Relaxed structures: amorphous Ga48Zn23In22Sn7 oxide

A learned potential made each cell by melting and quenching, and DFT then relaxed it at 0 K.

A cell of the glass, with its volume free (Ga19In9O57Sn3Zn9), relaxed in r2SCAN+rVV10:
97
Lattice="10.5588 0 0 0 10.5588 0 0 0 10.5588" pbc="T T T"
Ga 1.17 1.511 0.13
In 7.146 1.486 0.286
O 1.789 9.07 0.271
O 5.696 10.466 0.376
Ga 9.641 4.177 0.635
Ga 1.94 4.601 0.83
O 0.33 5.645 0.811
O 5.775 5.312 0.932
O 2.951 6.173 0.933
Zn 3.27 7.932 1.292
O 7.237 7.971 1.348
O 8.558 0.473 1.476
O 10.09 8.634 1.539
In 4.606 3.578 1.757
Ga 7.004 6.249 1.929
Ga 4.921 0.054 2.043
O 0.925 0.869 1.978
O 6.529 2.714 1.994
Ga 1.313 9.601 2.005
O 8.659 5.489 2.058
O 9.888 3.131 2.179
Sn 10.206 6.778 2.341
O 3.439 9.509 2.335
O 2.58 3.852 2.426
O 4.12 1.617 2.556
In 8.146 9.339 2.671
Ga 9.51 1.443 2.764
O 6.254 10.085 3.243
In 2.208 2.024 3.322
O 1.332 8.634 3.568
O 0.569 5.681 3.72
O 6.649 6.626 3.781
O 3.496 6.778 3.772
Ga 6.634 2.851 3.85
Zn 10.082 4.014 3.861
O 5.193 4.207 3.897
O 9.162 7.72 3.94
O 9.557 10.479 4.004
Zn 3.254 8.689 4.113
O 8.28 2.087 4.208
Ga 5.031 5.985 4.387
O 0.524 2.441 4.532
Ga 2.04 6.073 4.723
Zn 5.705 0.183 4.921
O 8.58 4.688 4.97
Ga 8.143 6.497 4.951
O 2.918 1.585 5.311
O 5.702 2.117 5.319
In 0.127 8.988 5.266
Zn 4.002 3.2 5.426
Ga 8.779 0.805 5.55
O 4.292 9.501 5.481
O 2.685 4.721 5.774
O 1.438 7.4 5.952
Ga 1.105 1.804 6.213
O 5.01 6.499 6.158
O 7.09 0.341 6.31
O 1.332 10.476 6.351
Ga 3.186 0.006 6.578
Ga 8.958 3.856 6.581
O 9.328 9.812 6.603
O 8.164 7.129 6.657
O 9.671 2.095 6.757
Zn 4.925 8.261 6.955
O 4.578 3.513 7.319
O 10.14 5.016 7.438
Ga 4.334 5.328 7.395
Sn 6.177 1.884 7.479
O 7.385 3.55 7.463
Zn 1.481 4.541 7.459
O 4.404 0.854 7.737
Ga 1.989 7.532 7.725
Ga 7.837 9.685 7.702
O 1.717 2.661 7.751
O 3.162 8.949 7.883
O 6.205 8.937 8.098
O 2.745 5.912 8.261
Sn 9.209 6.684 8.269
O 0.382 7.643 8.61
O 7.64 0.774 8.737
Zn 9.351 1.806 8.751
O 5.468 5.778 8.822
In 3.548 2.496 8.939
O 8.529 8.544 9.178
In 6.906 4.38 9.441
O 5.788 2.562 9.5
O 10.527 0.597 9.655
Zn 3.402 9.745 9.708
O 8.465 5.709 9.795
In 10.379 9.143 10.002
In 6.439 8.623 10.118
O 2.884 1.012 10.231
O 8.531 3.054 10.158
Ga 4.324 5.971 10.272
O 4.475 7.956 10.293
O 3.592 4.037 10.396
O 0.829 3.311 10.506

A cell of the glass, with its volume free (Ga21In9O61Sn3Zn10), relaxed in r2SCAN+rVV10:
104
Lattice="11.1073 0 0 0 11.1073 0 0 0 11.1073" pbc="T T T"
O 2.54 10.275 0.061
O 10.26 4.063 0.28
Ga 6.791 3.455 0.443
Ga 9.21 5.606 0.426
Ga 3.446 3.221 0.566
Sn 9.976 10.788 0.746
Ga 3.332 8.794 0.883
O 10.626 6.845 0.97
O 7.854 10.656 1.224
Zn 1.58 0.327 1.343
O 5.115 3.63 1.281
O 2.281 7.39 1.323
O 3.311 1.463 1.522
Ga 4.731 0.234 1.563
Zn 0.159 3.89 1.82
O 2.044 3.651 1.908
O 8.275 5.84 2.03
O 0.318 10.017 1.981
O 9.716 1.204 2.114
O 7.562 2.952 2.109
Zn 0.564 8.019 2.099
O 4.197 9.732 2.299
Ga 7.834 1.067 2.364
O 5.935 0.907 2.764
Ga 2.497 2.324 3.099
O 9.045 8.915 3.057
Ga 8.437 7.218 3.211
In 5.64 3.004 3.282
Zn 8.452 4.385 3.335
O 1.271 1.035 3.438
O 10.337 3.738 3.542
O 6.711 7.779 3.833
O 1.158 8.319 3.95
In 10.421 1.589 4.095
O 6.54 4.742 4.07
O 4.104 7.399 4.091
In 5.1 9.3 4.131
Zn 0.97 10.214 4.055
O 8.246 0.844 4.24
O 3.829 2.637 4.231
Ga 5.639 6.358 4.323
O 9.236 6.232 4.642
Sn 8.436 9.82 4.692
Zn 10.992 5.128 4.754
Ga 2.381 7.27 4.764
O 10.265 10.621 4.965
O 1.594 5.724 5.268
O 6.104 2.389 5.449
O 3.949 10.505 5.415
O 6.572 10.155 5.471
Ga 7.696 1.575 5.845
In 4.374 1.368 5.885
O 10.993 2.189 6.031
O 8.443 3.251 6.044
O 5.421 5.952 6.082
O 1.457 10.433 6.091
O 8.724 8.637 6.279
In 6.627 4.33 6.45
Ga 9.257 6.75 6.486
O 2.713 7.875 6.619
In 10.74 9.541 6.734
O 10.584 5.1 6.78
Ga 3.053 9.719 6.906
O 3.015 2.346 7.01
Ga 10.022 3.407 7.069
O 8.064 0.381 7.207
In 1.276 1.216 7.283
O 10.753 7.606 7.303
O 7.997 5.692 7.414
In 1.179 6.243 7.443
Ga 6.431 10.302 7.418
In 4.438 6.891 7.559
O 4.85 9.079 7.746
O 5.401 0.748 7.784
O 3.023 5.418 7.867
O 5.383 3.737 8.137
O 10.858 11.07 8.166
O 2.522 10.748 8.427
Ga 9.287 0.842 8.55
Sn 3.066 3.6 8.622
O 9.536 2.652 8.665
O 1.16 2.909 8.724
Ga 5.608 2.144 8.991
O 6.02 6.929 8.965
Ga 7.578 6.002 9.184
O 6.933 9.791 9.216
O 1.128 6.865 9.507
Ga 5.531 8.629 9.573
Zn 1.005 10.457 9.78
Zn 3.686 0.15 9.855
O 3.9 2.158 9.922
O 9.08 6.743 9.975
O 8.88 0.372 10.228
Zn 10.935 2.74 10.156
Ga 10.741 7.551 10.322
O 6.748 1.951 10.41
O 2.983 4.53 10.468
O 10.644 9.368 10.47
O 7.558 4.813 10.635
O 4.236 7.991 10.623
Ga 7.11 11.098 10.639
Zn 2.422 6.319 10.85
O 0.354 0.95 10.991
O 5.264 10.844 10.972

A cell of the glass, with its volume free (Ga19In9O57Sn3Zn9), relaxed in r2SCAN+rVV10:
97
Lattice="10.6845 0 0 0 10.6845 0 0 0 10.6845" pbc="T T T"
O 6.129 4.876 0.167
O 1.739 1.331 0.499
O 3.351 3.833 0.458
O 2.12 9.082 0.517
Zn 6.127 0.247 1.006
O 2.466 6.486 0.979
O 7.532 7.43 0.96
O 10.396 6.377 1.117
In 10.608 1.811 1.223
Ga 0.863 7.886 1.307
O 9.952 8.975 1.252
O 0.295 3.795 1.522
O 8.263 4.218 1.605
O 6.402 2.379 1.651
In 4.321 2.585 1.738
In 3.856 7.989 1.713
Zn 2.432 10.664 1.707
Sn 6.849 5.689 1.888
O 4.32 0.521 2.039
In 2.128 4.63 1.986
O 6.951 10.055 2.415
O 5.084 6.368 2.467
O 9.306 1.157 2.717
In 8.302 8.571 2.711
In 9.89 5.107 2.767
O 1.8 8.258 2.872
O 1.286 0.593 3.175
In 7.839 2.603 3.183
O 3.373 3.619 3.316
O 8.25 6.473 3.371
O 4.514 8.683 3.555
O 1.058 5.471 3.707
Ga 10.347 0.101 3.833
O 6.582 4.449 3.771
In 5.595 10.49 3.951
O 9.799 9.029 4.128
Ga 4.885 7.013 4.239
Ga 1.698 7.122 4.239
O 9.271 3.774 4.277
Zn 2.364 1.24 4.671
O 6.679 1.725 4.709
O 3.285 6.273 4.813
Ga 2.758 4.37 5.02
O 4.075 0.508 5.121
Ga 7.644 5.644 5.072
O 1.529 2.929 5.189
Ga 5.988 3.376 5.262
O 6.942 9.518 5.285
Ga 10.4 2.882 5.387
O 9.942 1.013 5.493
O 6.172 6.741 5.459
Ga 9.935 8.121 5.782
O 4.309 3.692 5.899
O 1.077 7.71 5.874
Zn 8.062 0.113 6.082
O 8.973 6.588 6.104
O 1.796 0.036 6.239
O 7.266 4.269 6.312
O 3.894 8.345 6.551
Zn 6.016 8.313 6.582
O 2.051 5.196 6.711
Ga 2.581 7.024 6.903
Sn 3.717 10.365 6.907
Ga 0.174 0.052 6.992
O 9.523 9.454 6.951
O 10.141 3.429 7.125
O 4.671 1.515 7.553
Ga 4.02 3.229 7.683
Zn 8.296 3.393 7.726
O 7.938 1.171 7.771
Ga 1.051 4.034 7.768
Zn 8.497 6.634 7.941
O 5.674 9.795 7.917
O 2.304 2.736 8.168
Ga 6.16 0.891 8.36
O 4.31 4.918 8.46
O 6.65 6.898 8.457
O 10.683 0.604 8.721
O 6.523 3.395 8.718
O 2.909 10.357 8.74
O 2.538 7.268 8.762
Ga 6.063 5.213 8.984
Ga 8.918 0.459 9.267
Zn 1.846 1.236 9.311
O 9.698 7.082 9.331
O 0.947 4.836 9.42
O 8.67 4.476 9.519
Zn 6.283 8.615 9.48
Ga 3.075 8.803 9.635
O 8.044 9.559 9.741
In 2.897 5.458 9.868
O 6.273 1.22 10.125
Ga 10.094 5.417 10.215
O 4.692 8.501 10.537
O 8.934 1.792 10.578
Sn 7.353 3.118 10.611
Ga 8.94 8.17 10.594

A cell of the glass, with its volume free (Ga19In9O57Sn3Zn9), relaxed in r2SCAN+rVV10:
97
Lattice="10.5601 0 0 0 10.5601 0 0 0 10.5601" pbc="T T T"
Sn 8.974 3.047 0.097
O 8.331 6.826 0.138
O 1.948 2.922 0.282
O 4.559 5.124 0.335
O 5.753 7.521 0.322
Zn 5.506 1.689 0.637
In 6.607 5.632 0.63
O 1.367 5.79 0.584
O 8.683 9.501 0.624
O 6.035 10.315 0.635
O 10.001 1.393 0.842
O 2.928 8.358 0.879
O 3.354 0.917 1.02
Zn 3.282 6.402 1.128
O 7.42 2.269 1.192
Zn 7.687 0.379 1.585
O 9.607 4.376 1.562
Ga 8.689 7.927 1.607
In 5.064 8.809 1.77
Zn 2.392 10.014 1.94
Sn 2.848 2.641 2.011
O 4.79 2.922 2.055
Ga 0.601 5.563 2.336
O 10.123 7.198 2.445
Ga 10.328 0.831 2.591
O 6.941 4.991 2.576
O 2.223 4.412 2.745
O 0.651 9.757 2.714
O 7.21 8.115 2.775
O 4.419 6.965 2.934
Ga 8.652 4.148 3.142
O 8.592 0.105 3.328
O 1.538 1.785 3.277
O 4.005 9.768 3.334
Ga 5.883 3.355 3.461
O 9.615 2.344 3.58
Zn 6.251 6.546 3.566
O 1.749 6.713 3.687
O 6.168 1.409 3.902
Ga 0.436 8.204 3.872
O 10.246 4.811 3.994
Ga 2.913 5.221 4.302
Zn 8.18 8.987 4.267
Ga 8.004 1.612 4.417
Ga 0.624 3.05 4.371
O 7.493 3.468 4.446
O 4.641 4.325 4.496
In 3.41 8.042 4.52
In 4.898 0.298 5.018
O 9.612 8.048 5.133
O 1.627 8.932 5.167
O 1.798 4.166 5.437
O 6.314 6.454 5.476
Zn 10.357 5.427 5.789
O 7.023 9.306 5.776
O 3.538 6.267 5.859
O 0.606 2.038 6.042
O 8.576 1.179 6.131
O 3.256 1.362 6.056
Ga 5.102 5.147 6.128
O 4.172 9.237 6.077
In 1.59 0.096 6.221
Ga 2.368 2.954 6.718
O 9.201 4.063 6.725
Ga 6.718 7.719 6.739
O 5.923 0.986 6.87
Ga 7.473 0.043 7.059
O 4.199 3.528 7.138
Ga 9.657 2.324 7.162
O 0.468 6.442 7.161
In 10.018 8.228 7.299
Zn 2.331 6.544 7.395
O 0.179 10.154 7.578
O 8.218 7.111 7.668
Ga 4.582 1.714 7.798
O 5.894 5.343 7.853
Ga 4.146 9.195 7.917
In 8.158 5.103 8.144
O 5.802 8.482 8.171
O 1.825 2.534 8.44
O 2.789 8.114 8.439
O 8.239 9.803 8.492
O 3.645 0.299 8.599
O 2.695 5.15 8.731
O 9.229 1.905 8.911
Sn 4.536 4.435 9.051
O 4.811 2.502 9.506
O 10.122 4.496 9.469
O 0.096 8.112 9.51
Ga 1.397 4.253 9.703
In 9.932 10.513 9.662
Ga 2.487 1.299 9.843
O 7.425 4.211 9.846
Ga 1.831 8.603 9.935
In 7.062 8.747 9.862
Zn 10.194 6.378 10.205
O 1.384 10.402 10.189

A cell of the glass, with its volume free (Ga21In9O59Sn2Zn10), relaxed in r2SCAN+rVV10:
101
Lattice="10.6749 0 0 0 10.6749 0 0 0 10.6749" pbc="T T T"
O 3.215 0.649 0.005
O 5.993 1.046 0.028
Zn 2.996 9.329 0.041
O 4.837 4.363 0.103
In 5.335 6.639 0.242
Ga 2.756 4.752 0.308
O 8.898 1.791 0.375
O 8.353 4.54 0.39
In 9.902 6.007 0.377
O 4.836 8.718 0.538
O 0.987 4.978 0.832
O 3.389 6.385 0.896
Ga 2.223 1.75 1.074
O 9.725 7.941 1.324
Zn 0.332 9.375 1.382
Sn 7.394 1.081 1.51
Zn 7.779 8.379 1.509
O 6.821 6.646 1.638
O 3.029 3.311 1.703
Zn 5.095 3.587 1.828
O 2.239 8.903 1.9
O 0.915 0.785 1.953
O 6.653 10.015 2.175
O 6.688 2.714 2.381
In 8.215 4.231 2.439
Ga 2.865 7.23 2.44
O 9.705 5.731 2.597
Zn 4.8 9.576 2.581
Zn 0.583 4.472 2.67
O 8.703 0.532 2.999
O 3.61 0.342 3.108
O 9.883 3.098 3.099
Ga 9.825 7.511 3.23
Ga 10.335 1.337 3.286
O 4.995 4.86 3.394
O 4.399 7.793 3.367
O 0.112 9.279 3.429
O 2.039 5.961 3.476
Ga 1.94 10.187 3.46
O 8.051 8.156 3.613
Zn 3.154 4.153 3.669
In 6.319 6.752 3.696
Ga 7.792 9.962 4.13
O 7.46 4.97 4.276
O 0.988 0.931 4.578
O 1.415 3.821 4.555
Zn 4.591 0.985 4.672
Ga 5.83 3.962 4.892
O 10.523 7.023 4.893
O 6.127 10.29 4.853
O 4.175 2.919 4.991
O 2.319 9.061 4.988
Ga 1.084 5.654 5.218
Zn 3.801 7.462 5.31
O 7.019 2.713 5.607
O 5.767 7.283 5.628
In 0.195 8.928 5.628
O 9.057 10.027 5.567
Ga 0.845 2.441 5.681
In 8.651 4.063 5.829
O 9.701 2.173 5.958
O 2.716 5.815 6.222
O 10.554 4.825 6.446
O 4.121 0.439 6.473
O 5.426 4.73 6.65
Ga 2.817 9.892 6.638
In 3.513 3.827 6.831
In 5.745 9.65 6.86
Sn 9.061 0.628 7.127
O 8.112 5.711 7.071
O 3.731 8.326 7.146
Ga 6.375 6.423 7.175
Zn 6.37 2.184 7.319
O 1.773 2.738 7.268
O 1.112 10.135 7.256
O 0.518 7.409 7.502
O 7.16 0.474 7.607
Ga 9.834 6.024 7.781
O 6.808 8.169 7.893
In 2.569 6.817 8.123
O 9.492 9.61 8.177
O 4.649 2.707 8.394
O 9.751 1.867 8.624
O 7.216 3.371 8.702
Ga 0.556 9.012 8.714
Ga 1.012 3.524 8.793
O 4.87 10.218 8.821
O 5.454 6.06 8.879
Ga 8.259 8.488 8.921
O 2.487 4.787 9.037
Ga 5.655 4.214 9.119
O 10.149 4.519 9.064
O 9.298 7.037 9.323
Ga 4.483 1.223 9.483
O 2.006 8.165 9.577
Ga 8.733 3.306 9.713
Ga 10.423 1.1 10.197
O 1.122 2.388 10.295
Ga 5.94 9.855 10.269
O 0.379 10.101 10.275
O 7.659 9.306 10.446

A cell of the glass, with its volume free (Ga19In9O58Sn3Zn10), relaxed in r2SCAN+rVV10:
99
Lattice="10.7253 0 0 0 10.7253 0 0 0 10.7253" pbc="T T T"
O 7.155 0.319 0.034
In 3.021 0.41 0.145
O 1.776 2.197 0.149
Zn 8.169 7.242 0.074
O 9.555 8.688 0.086
Zn 5.954 9.376 0.312
In 5.093 3.176 0.437
O 3.582 4.592 0.449
O 6.326 4.849 0.385
Ga 8.418 1.83 0.585
Sn 4.694 6.281 0.703
O 6.262 7.508 1.126
O 0.923 4.939 1.17
Zn 0.164 9.626 1.34
O 4.587 1.501 1.408
O 3.148 7.357 1.367
Ga 0.896 3.067 1.471
O 9.712 2.974 1.678
O 8.61 6.186 1.676
O 7.368 2.057 2.142
O 5.063 9.79 2.118
Zn 10.001 5.138 2.172
Zn 1.809 6.301 2.291
O 2.397 0.106 2.458
O 10.187 0.196 2.555
Ga 6.074 0.67 2.56
O 4.931 5.365 2.613
O 0.954 8.196 2.65
In 6.966 5.591 2.68
In 3.136 8.959 2.732
O 1.922 2.676 2.938
Zn 3.556 1.638 3.12
Zn 6.103 8.525 3.132
O 7.303 10.108 3.31
Ga 8.643 2.898 3.366
Zn 0.936 0.962 3.49
Ga 8.926 10.61 3.84
O 10.169 4.184 3.968
O 2.082 5.488 4.037
O 5.204 1.393 4.063
O 7.462 4.122 4.149
O 6.73 7.079 4.132
O 4.178 7.974 4.253
Ga 0.222 8.241 4.329
Zn 1.429 3.771 4.469
In 4.059 5.88 4.463
O 9.679 6.938 4.615
O 8.906 1.566 4.65
O 10.043 9.751 5.06
O 0.994 1.962 5.264
Ga 7.994 7.355 5.366
Ga 9.704 5.168 5.498
O 1.627 8.305 5.471
O 3.604 10.324 5.526
Ga 5.111 1.012 5.883
O 5.133 4.969 5.926
Ga 3.698 8.517 6.021
Ga 10.019 2.036 6.077
Sn 6.939 4.133 6.204
O 8.1 5.791 6.337
O 3.661 2.089 6.381
O 7.922 8.852 6.363
In 2.102 0.506 6.603
O 6.56 2.241 6.591
O 9.195 3.571 6.629
O 3.221 6.578 6.624
O 0.241 5.608 6.8
Ga 9.546 9.766 6.946
Sn 1.367 7.273 7.181
O 10.661 0.687 7.265
O 5.164 8.119 7.292
O 5.68 10.723 7.398
Ga 4.522 5.602 7.704
Ga 6.679 9.164 7.711
O 10.5 8.447 7.798
O 2.563 8.875 7.805
Ga 3.64 2.562 8.135
O 6.224 4.717 8.14
O 8.321 10.611 8.163
O 3.218 4.329 8.273
Ga 10.218 5.235 8.494
O 2.373 1.206 8.575
In 6.754 1.402 8.572
Ga 4.037 8.447 8.837
O 0.303 3.713 9.137
O 0.978 6.504 9.141
In 0.434 1.587 9.292
O 4.935 2.151 9.37
O 8.754 5.78 9.433
O 4.286 6.68 9.41
O 7.159 8.619 9.464
Ga 7.363 4.61 9.566
Zn 0.481 8.445 9.662
O 7.795 2.822 9.805
In 1.989 4.775 9.919
Ga 8.533 10.003 9.954
O 4.341 9.739 10.056
O 9.704 0.781 10.459
O 1.358 9.887 10.563
